Relaxed structures: Cu6Sn5 with Co on 5 of 12 Cu sites and Sb on 5 of 10 Sn sites

The cell and atoms relaxed within their starting symmetry. The learned potential PET-MAD chose the sites of any additives.

The crystal (Co5Cu7Sb5Sn5), relaxed in r2SCAN:
22
Lattice="6.5412 0.0863 0.0695 2.6479 6.0224 0.0564 1.3578 0.8811 9.5588" pbc="T T T"
Cu 9.18 6.097 0.144
Sn 4.993 4.525 0.492
Cu 1.918 1.294 0.885
Sb 8.159 4.004 1.601
Co 3.84 2.646 2.027
Co 3.583 5.352 2.421
Sn 6.097 1.527 2.451
Co 5.925 4.006 2.966
Sb 2.989 0.559 3.269
Cu 7.935 5.331 3.938
Sb 3.737 3.746 4.357
Cu 3.355 6.432 4.846
Sn 6.881 3.29 5.255
Cu 2.654 1.711 5.691
Sb 7.544 6.342 6.35
Cu 4.616 2.948 6.809
Co 6.924 1.655 7.202
Sn 4.48 5.55 7.261
Co 6.637 4.337 7.698
Sb 2.292 2.982 8.12
Cu 8.625 5.707 8.752
Sn 5.621 2.428 9.277
